Relaxed surfaces of CaNa2Sb4O12 (R-3)

Miller indices refer to the conventional cell with roughly a = 5.3 Å, c = 31.0 Å. A slab's termination, or an adsorbate's site, needn't be the most stable one. Unless it was free, the lattice is the bulk crystal's, which may come from another functional.

A (0001) slab (1 Ca, 2 Na, 12 O and 4 Sb atoms), relaxed in r2SCAN:
19
Lattice="5.2854 0 0 -2.6427 4.5773 0 0 0 24.4593" pbc="T T F"
Na 0 0 7.754
O 2.044 0 8.594
O -1.022 1.77 8.594
O 1.621 2.807 8.594
Sb 2.643 1.526 9.712
Sb 0 3.052 9.711
O 3.359 0 10.797
O 0.963 1.668 10.797
O -1.68 2.909 10.797
Ca 0 0 12.23
O 1.926 0 13.663
O -0.963 1.668 13.663
O 1.68 2.909 13.663
Sb 2.643 1.526 14.748
Sb 0 3.052 14.747
O 3.241 0 15.866
O 1.022 1.771 15.866
O -1.62 2.807 15.866
Na 0 0 16.706

A (10-17) slab (4 Ca, 8 Na, 48 O and 16 Sb atoms), relaxed in r2SCAN:
76
Lattice="5.2854 0 0 -2.6427 14.8683 0 0 0 27.3632" pbc="T T F"
O 3.707 0.399 7.561
O 2.002 12.558 7.925
O -1.494 8.445 8.003
O 0.961 1.096 8.183
O -0.299 5.734 8.2
Sb 2.567 14.268 8.382
Na 0.01 3.22 8.582
O 1.021 9.238 8.687
Sb 0.027 7.458 8.828
Ca 0.172 11.584 8.92
Na 2.869 5.11 9.049
O -0.924 13.707 9.084
Sb 2.62 0.644 9.159
O 3.172 2.571 9.398
Sb 2.724 8.765 9.612
O 1.774 7 9.654
O -1.868 10.608 9.942
O 1.628 14.719 10.048
O -1.006 7.762 10.459
O 0.99 3.794 10.628
O 1.886 1.001 11.002
O 1.017 11.813 11.082
Sb 2.599 2.828 11.303
O 3.6 4.559 11.358
O 2.042 9.07 11.471
Sb 2.679 10.919 11.792
Na 2.638 6.577 11.906
O -1.667 12.696 11.957
Ca 0.016 0.056 12.167
O 4.282 2.227 12.187
Sb -0.038 3.987 12.316
Na 0.056 8.324 12.369
O 0.579 5.839 12.669
O -0.963 10.352 12.752
Sb 0.029 12.089 12.799
O 1.617 3.082 13.021
O 0.741 13.907 13.171
O 1.626 11.097 13.468
O 3.659 7.059 13.896
O -0.741 4.249 14.192
O 1.025 0.206 14.342
Sb -0.029 6.067 14.564
O 0.963 7.804 14.611
O -0.579 12.317 14.694
Na -0.056 9.833 14.994
Sb 0.038 14.169 15.047
O 3.646 1.061 15.176
Ca 2.627 3.232 15.196
O 1.667 5.46 15.407
Na 2.647 11.58 15.457
Sb 2.606 7.237 15.571
O 3.243 9.086 15.892
O 1.686 13.597 16.005
Sb 0.044 0.46 16.06
O -1.017 6.343 16.281
O 0.757 2.287 16.361
O -0.99 14.363 16.736
O 1.006 10.394 16.904
O 3.657 3.438 17.315
O 1.868 7.548 17.421
O -1.774 11.156 17.709
Sb 2.562 9.392 17.751
O 4.756 0.717 17.965
Sb 0.023 2.644 18.204
O 0.924 4.45 18.279
Na 2.417 13.046 18.314
Ca -0.172 6.572 18.443
Sb -0.027 10.699 18.535
O -1.021 8.918 18.676
Na 2.633 0.068 18.781
Sb 2.718 3.888 18.981
O 1.682 2.192 19.18
O 0.299 12.423 19.163
O 3.284 5.598 19.438
O 1.494 9.711 19.36
O 4.221 2.889 19.802

A (01-15) slab (3 Ca, 6 Na, 36 O and 12 Sb atoms), relaxed in r2SCAN:
57
Lattice="5.2854 0 0 2.6427 12.8528 0 0 0 25.3935" pbc="T T F"
O 5.606 5.48 7.403
O 1.463 2.723 7.643
Na 2.425 6.42 7.758
O 5.984 11.664 8.098
Sb 5.207 3.837 8.174
O 6.911 8.915 8.268
O 4.178 2.136 8.473
Sb 5.389 10.078 8.844
O 3.476 4.565 8.868
O 4.312 8.41 8.93
Ca 7.733 12.841 9.083
Sb 2.507 2.894 9.313
O 3.622 10.791 9.51
Na 5.285 6.456 9.787
O 1.841 1.076 9.9
O 0.887 3.945 9.875
Sb 2.7 9.059 9.915
O 2.136 7.216 10.421
O 6.319 9.988 10.574
O 3.191 2.847 11.191
O 4.251 0.1 11.285
Sb 2.556 1.04 11.752
O 3.456 8.958 11.758
Na 5.217 3.789 11.881
O 4.375 6.16 11.918
Sb 2.721 7.176 12.327
O 4.22 12.246 12.293
O 0.959 1.869 12.614
Ca 5.285 10.136 12.697
O 1.683 5.55 12.78
Sb 5.208 0.243 13.066
O 6.351 8.026 13.1
O 3.553 1.26 13.476
Na 2.711 3.63 13.513
Sb 5.372 6.379 13.642
O 7.115 11.314 13.636
O 3.677 7.319 14.108
O 4.737 4.572 14.203
O 4.252 10.284 14.82
O 0.506 0.203 14.972
O 1.756 3.474 15.519
O 6.087 6.343 15.494
Sb 2.585 11.212 15.478
Na 2.644 0.963 15.606
O 6.949 9.481 15.884
Sb 5.421 4.525 16.08
Ca 2.838 7.431 16.31
O 4.452 2.854 16.526
Sb 5.181 10.194 16.549
O 6.258 11.862 16.463
O 3.75 5.283 16.921
O 3.66 11.357 17.125
Sb 2.721 3.582 17.22
O 4.587 8.608 17.295
Na 0.217 0.999 17.636
O 1.18 4.696 17.751
O 2.322 1.939 17.99

A (2-1-19) slab (5 Ca, 10 Na, 60 O and 20 Sb atoms), relaxed in r2SCAN:
95
Lattice="9.1546 0 0 -1.5258 13.0327 0 0 0 24.9571" pbc="T T F"
O 5.78 6.923 6.664
Na 7.734 8.075 6.878
O 0.424 6.659 7.04
O 3.09 9.089 7.425
Sb 4.677 7.904 7.748
Sb 1.617 7.771 7.908
O 0.402 9.381 7.89
O 5.89 9.485 7.916
Na -0.014 4.609 8.007
O 3.192 6.598 8.033
O 4.533 2.882 8.366
O 7.331 0.466 8.518
Ca 3.146 11.287 8.529
O 1.711 0.493 8.554
Sb 6.095 1.77 8.946
O 1.818 3.385 8.938
O 7.275 3.376 8.914
O 4.539 0.476 9.013
Sb 2.983 1.761 8.976
Na 4.448 5.052 9.35
O 4.899 7.923 9.708
O 1.353 7.957 9.83
Sb 0.07 9.539 9.835
O 7.683 10.789 9.757
O 7.739 8.229 9.922
Sb 6.185 9.448 9.884
O 1.491 10.916 10.024
O 4.788 10.909 9.999
Ca 9.114 0.05 10.077
O -0.046 4.805 10.558
O 2.902 2.117 10.9
O 6.191 2.093 10.872
Sb 1.477 3.568 10.897
Sb 7.574 3.577 10.889
O -0.048 2.274 10.97
O 6.232 5.037 10.957
O 2.781 5.067 11.019
Na 3.147 7.662 11.183
Na -0.119 6.884 11.536
O 0.265 9.554 11.82
O 5.94 9.578 11.855
O 3.095 12.347 11.871
Sb 1.585 11.023 12.042
Sb 4.645 11.102 11.965
O 0.184 12.462 12.092
O 6.038 12.521 12.067
O 3.148 9.791 12.163
Ca 4.577 1.608 12.479
O 4.481 6.457 12.794
O 1.591 3.727 12.89
O 7.445 3.786 12.865
Sb 6.044 5.225 12.915
Sb 2.984 5.146 12.992
O 4.534 3.901 13.087
O 1.688 6.67 13.102
O 7.364 6.694 13.137
Na 7.747 9.364 13.421
Na 4.482 8.586 13.774
O 4.848 11.18 13.938
O 0.048 0.941 13.988
O 1.397 11.211 14
O 2.963 1.122 14.085
O 6.253 1.098 14.057
Sb 0.055 12.671 14.068
Sb 6.151 12.68 14.06
O 7.675 11.443 14.399
Ca 0.04 3.165 14.881
O 6.137 5.332 14.934
O 2.841 5.339 14.959
O -0.11 8.019 15.035
Sb 7.559 6.709 15.122
Sb 1.444 6.8 15.073
O 6.276 8.291 15.127
O -0.054 5.459 15.2
O 2.73 8.324 15.249
Na 3.181 11.196 15.608
O 4.616 2.739 15.944
Sb 3.06 1.445 16.011
Sb 6.171 1.454 15.982
O 0.354 12.872 16.043
O 5.811 12.863 16.019
O 1.824 2.749 16.439
O 7.444 2.722 16.403
Ca 4.483 4.961 16.428
O 4.622 0.334 16.591
O 4.437 9.65 16.924
O 1.739 6.763 17.041
Sb 6.012 8.477 17.049
Na 7.643 11.639 16.95
O 7.227 6.867 17.067
Sb 2.952 8.344 17.209
O 4.539 7.159 17.532
O 7.205 9.589 17.917
Na -0.105 8.173 18.08
O 1.849 9.325 18.293

A (2-1-13) slab (5 Ca, 10 Na, 60 O and 20 Sb atoms), relaxed in r2SCAN:
95
Lattice="9.1546 0 0 -1.5258 10.6761 0 0 0 27.8764" pbc="T T F"
O 2.931 1.54 7.534
O 6.316 1.455 7.558
O 0.021 3.784 7.958
O 0.072 1.275 8.091
Na 4.816 5.39 8.058
Sb 7.675 2.465 8.291
Sb 1.572 2.551 8.267
O 4.784 7.629 8.591
O 1.089 7.661 8.615
Ca 4.586 0.629 8.812
O 6.548 4.093 8.766
O 2.727 4.164 8.765
O 7.581 7.415 9.303
Na -0.214 5.537 9.471
Sb 6.013 8.542 9.634
Sb -0.055 8.687 9.632
Na 2.866 6.997 9.823
O 7.523 9.884 9.838
O 1.664 2.312 10.221
O 7.529 2.26 10.242
O 1.278 10.112 10.195
O 4.758 10.053 10.167
O 4.598 2.428 10.314
Sb 3.059 3.671 10.67
Sb 6.142 3.661 10.664
O 4.601 4.948 10.774
O 1.776 5.062 11.295
O 7.447 4.98 11.356
Ca 0.015 1.174 11.471
O 5.791 8.087 11.513
O 0.188 8.16 11.495
O 3.049 8.304 11.765
Sb 1.508 9.507 12.109
Sb 4.559 9.571 12.095
O 4.551 0.103 12.457
O 6.215 3.078 12.586
O 2.965 3.18 12.603
Na 4.545 6.43 12.629
O 1.692 0.18 12.75
Na 7.612 7.343 12.653
O 7.485 0.123 12.77
O 0.052 3.141 12.85
Sb 7.641 4.312 13.226
Sb 1.537 4.468 13.189
O -0.037 5.62 13.547
Ca 4.577 1.962 13.938
O 2.851 5.75 13.937
O 6.339 5.682 13.878
O 4.778 8.851 13.94
O 1.29 8.919 13.998
O 7.666 8.981 14.329
Sb 6.092 10.133 14.687
Sb -0.012 10.289 14.651
O -0.052 0.784 15.026
O 7.462 3.745 15.127
O 1.67 3.802 15.106
Na 0.017 7.258 15.223
Na 3.084 8.171 15.247
O 6.19 0.745 15.273
O 2.94 0.847 15.29
O 4.604 3.822 15.419
Sb 3.07 5.03 15.782
Sb 6.121 5.094 15.767
O 4.58 6.297 16.111
Ca -0.015 2.751 16.405
O 7.441 6.441 16.382
O 1.838 6.514 16.364
O 0.182 9.622 16.521
O 5.853 9.539 16.582
O 3.028 9.653 17.103
Sb 3.012 0.264 17.213
Sb 6.096 0.253 17.206
O 4.557 1.497 17.563
O 1.625 1.665 17.634
O 7.49 1.613 17.656
O 2.871 4.548 17.71
O 6.351 4.489 17.681
O 0.106 4.717 18.039
Na 4.762 7.605 18.054
Sb 7.684 5.914 18.244
Sb 1.616 6.059 18.242
Na 7.843 9.064 18.405
O 0.048 7.186 18.573
Ca 4.569 3.296 19.064
O 4.902 10.437 19.112
O 1.081 10.508 19.111
O 6.539 6.941 19.261
O 2.845 6.972 19.286
Sb 7.583 1.374 19.609
Sb 1.48 1.46 19.586
O -0.072 2.65 19.785
Na 2.813 9.211 19.818
O -0.021 0.141 19.919
O 6.223 2.385 20.342
O 2.839 2.47 20.319

A (11-20) slab (4 Ca, 8 Na, 48 O and 16 Sb atoms), relaxed in r2SCAN with the first 30 atoms held:
76
Lattice="9.1546 0 0 3.0515 10.3439 0 0 0 25.0346" pbc="T T F"
O 4.599 1.424 10.487
O 7.659 6.711 10.587
Ca 0 0 11.196
Sb 3.052 2.456 11.196
Sb 6.103 2.561 11.196
Na 9.155 4.72 11.196
Na 3.052 5.624 11.196
Sb 6.103 7.783 11.196
Sb 9.155 7.888 11.196
O 4.547 3.633 11.805
O 7.608 8.92 11.904
O 4.737 8.92 12.145
O 1.776 3.633 12.186
O 7.409 3.633 12.239
O 10.542 8.92 12.182
O 5.852 6.711 12.848
O 9.375 6.711 12.795
O 2.892 1.424 12.89
O 6.242 1.424 12.853
O 9.176 1.424 13.13
O 3.082 6.711 13.23
Ca 4.577 0 13.839
Sb 7.629 2.456 13.839
Sb 1.526 2.561 13.839
Na 4.577 4.72 13.839
Na 7.629 5.624 13.839
Sb 10.68 7.783 13.839
Sb 4.577 7.888 13.839
O 9.124 3.633 14.448
O 3.03 8.92 14.547
O 9.462 7.303 7.237
O 5.745 6.73 7.388
O 6.248 1.424 7.575
O 2.938 1.531 7.593
O 9.166 1.072 8.035
Na 7.763 6.108 8.142
O 3.04 6.425 8.063
Na 4.454 4.326 8.159
Ca 4.599 0.126 8.523
Sb 1.521 2.214 8.574
Sb 7.617 2.162 8.577
Sb 4.598 7.548 8.576
Sb 10.685 7.614 8.561
O 9.122 3.52 8.679
O 3.086 8.793 9.019
O 6.416 3.535 9.471
O 5.928 8.818 9.468
O 9.42 8.94 9.546
O 2.703 3.545 9.558
O 10.385 6.627 10.236
O 1.66 1.325 10.328
O 4.801 6.617 10.273
O 7.515 1.39 10.373
O 5.969 9.019 14.707
O 9.268 8.954 14.662
O 2.827 3.727 14.761
O 6.398 3.717 14.798
O 7.364 1.404 15.489
O 4.926 6.798 15.477
O 1.701 1.526 15.566
O 10.367 6.809 15.563
O 4.543 1.551 16.016
O 7.661 6.824 16.356
Sb 6.099 2.729 16.474
Sb 3.031 2.796 16.459
Sb 6.108 8.13 16.46
Sb 9.167 8.181 16.457
Ca 3.03 10.218 16.512
Na 9.021 4.235 16.893
Na 3.175 6.017 16.875
O 4.588 3.919 16.971
O 7.618 9.272 17
O 4.691 8.813 17.441
O 10.536 8.92 17.46
O 1.884 3.614 17.646
O 7.321 3.041 17.798

A (3-2-15) slab (7 Ca, 14 Na, 84 O and 28 Sb atoms), relaxed in r2SCAN with the first 55 atoms held:
133
Lattice="10.7846 0 0 1.2952 13.9238 0 0 0 27.6282" pbc="T T F"
Na 4.963 1.545 11.748
Sb 7.566 4.312 11.696
O 6.499 6.002 11.708
O 3.476 7.768 11.786
O 6.797 8.878 11.818
O 0.541 0.565 11.925
Sb 2.888 12.772 12.015
O 8.601 2.661 12.099
Ca 10.785 10.032 12.148
O 0.888 3.479 12.197
Sb 7.896 7.291 12.28
O 8.948 5.575 12.371
Na 4.527 4.595 12.547
O 3.987 11.185 12.477
O 7.309 12.295 12.51
O 2.99 0.138 12.587
Sb 1.924 1.827 12.599
O 1.371 6.731 12.841
O 9.413 8.317 13.12
O 6.499 0.986 13.375
Na 6.258 10.453 13.415
Sb 8.861 13.22 13.362
O 3.476 2.752 13.452
O 6.797 3.863 13.485
O 1.836 9.473 13.591
Sb 2.888 7.757 13.682
Ca 10.785 5.016 13.814
O 9.896 11.569 13.765
Sb 7.896 2.275 13.946
O 2.184 12.387 13.863
O 8.948 0.559 14.037
O 3.987 6.169 14.143
O 7.309 7.279 14.176
Na 5.822 13.503 14.213
O 4.286 9.046 14.253
Sb 3.219 10.735 14.266
O 1.371 1.715 14.508
O 9.413 3.301 14.787
Sb 8.861 8.204 15.029
O 7.794 9.894 15.041
Na 6.258 5.437 15.081
O 4.771 11.66 15.119
O 8.093 12.771 15.151
Sb 2.888 2.741 15.348
O 1.836 4.457 15.258
O 9.896 6.553 15.432
Ca 0 0 15.481
O 2.184 7.371 15.53
Sb 9.191 11.183 15.613
O 10.243 9.467 15.704
O 3.987 1.153 15.81
O 7.309 2.263 15.843
O 4.286 4.03 15.92
Sb 3.219 5.72 15.932
Na 5.822 8.487 15.88
O 6.054 13.544 7.368
Na 6.097 11.295 7.758
O 6.133 4.954 7.944
O 10.798 7.797 7.912
Sb 6 0.467 8.455
O 5.034 2.208 8.484
O 6.57 8.751 8.601
O 7.547 1.772 8.697
Na 5.116 6.839 8.67
Sb 1.241 8.886 8.793
O 2.76 10.247 8.826
O 11.051 10.6 8.802
O 8.494 12.833 8.779
O 11.83 13.525 8.784
Na 2.904 0.694 9.009
Sb 6.487 3.466 8.96
Ca 9.541 6.208 9.008
O 2.653 7.48 9.125
O 0.333 2.917 9.262
Sb 1.675 11.879 9.347
O 8.174 4.341 9.801
O 6.482 11.081 10.036
Sb 7.515 9.368 10.078
O 3.393 12.671 10.093
Ca 9.609 1.195 10.183
O 5.427 0.028 10.272
O 0.541 5.624 10.264
Sb 1.487 3.837 10.382
O 8.606 7.712 10.434
Sb 7.895 12.372 10.609
O 2.971 5.089 10.729
O 0.857 8.48 10.675
Na 4.308 9.806 10.674
O 8.922 10.597 10.66
O 2.682 2.281 10.794
O 5.983 3.421 10.853
Sb 1.994 6.844 10.91
O 1.348 11.686 11.27
O 9.425 13.353 11.446
O 2.655 10.602 16.183
O 10.732 12.269 16.358
Sb 8.791 3.188 16.719
O 4.802 6.611 16.775
O 8.102 7.751 16.835
O 7.813 4.943 16.899
Na 6.477 0.225 16.955
O 9.927 1.552 16.954
Sb 4.185 11.584 17.02
O 3.158 13.358 16.968
O 2.178 2.32 17.195
Sb 9.298 6.195 17.247
O 10.243 4.408 17.364
Ca 1.175 8.837 17.445
O 5.357 10.004 17.356
O 8.687 11.285 17.536
Sb 3.27 0.664 17.55
O 5.598 12.874 17.592
O 2.611 5.69 17.827
Sb 10.405 12.077 18.282
O 10.452 7.115 18.366
O 8.132 2.552 18.503
Ca 1.243 3.823 18.62
Na 7.881 9.337 18.619
Sb 4.298 6.566 18.668
Sb 9.544 1.145 18.835
O 11.035 10.431 18.844
O 3.586 11.122 18.849
O 11.814 13.355 18.827
O 9.319 13.708 18.802
O 3.238 8.26 18.931
O 4.215 1.281 19.027
Na 5.669 3.193 18.958
O 5.75 7.824 19.144
Sb 4.784 9.564 19.174
O 10.772 2.234 19.716
O 4.652 5.077 19.684
Na 5.982 12.66 19.871
O 6.026 10.412 20.261
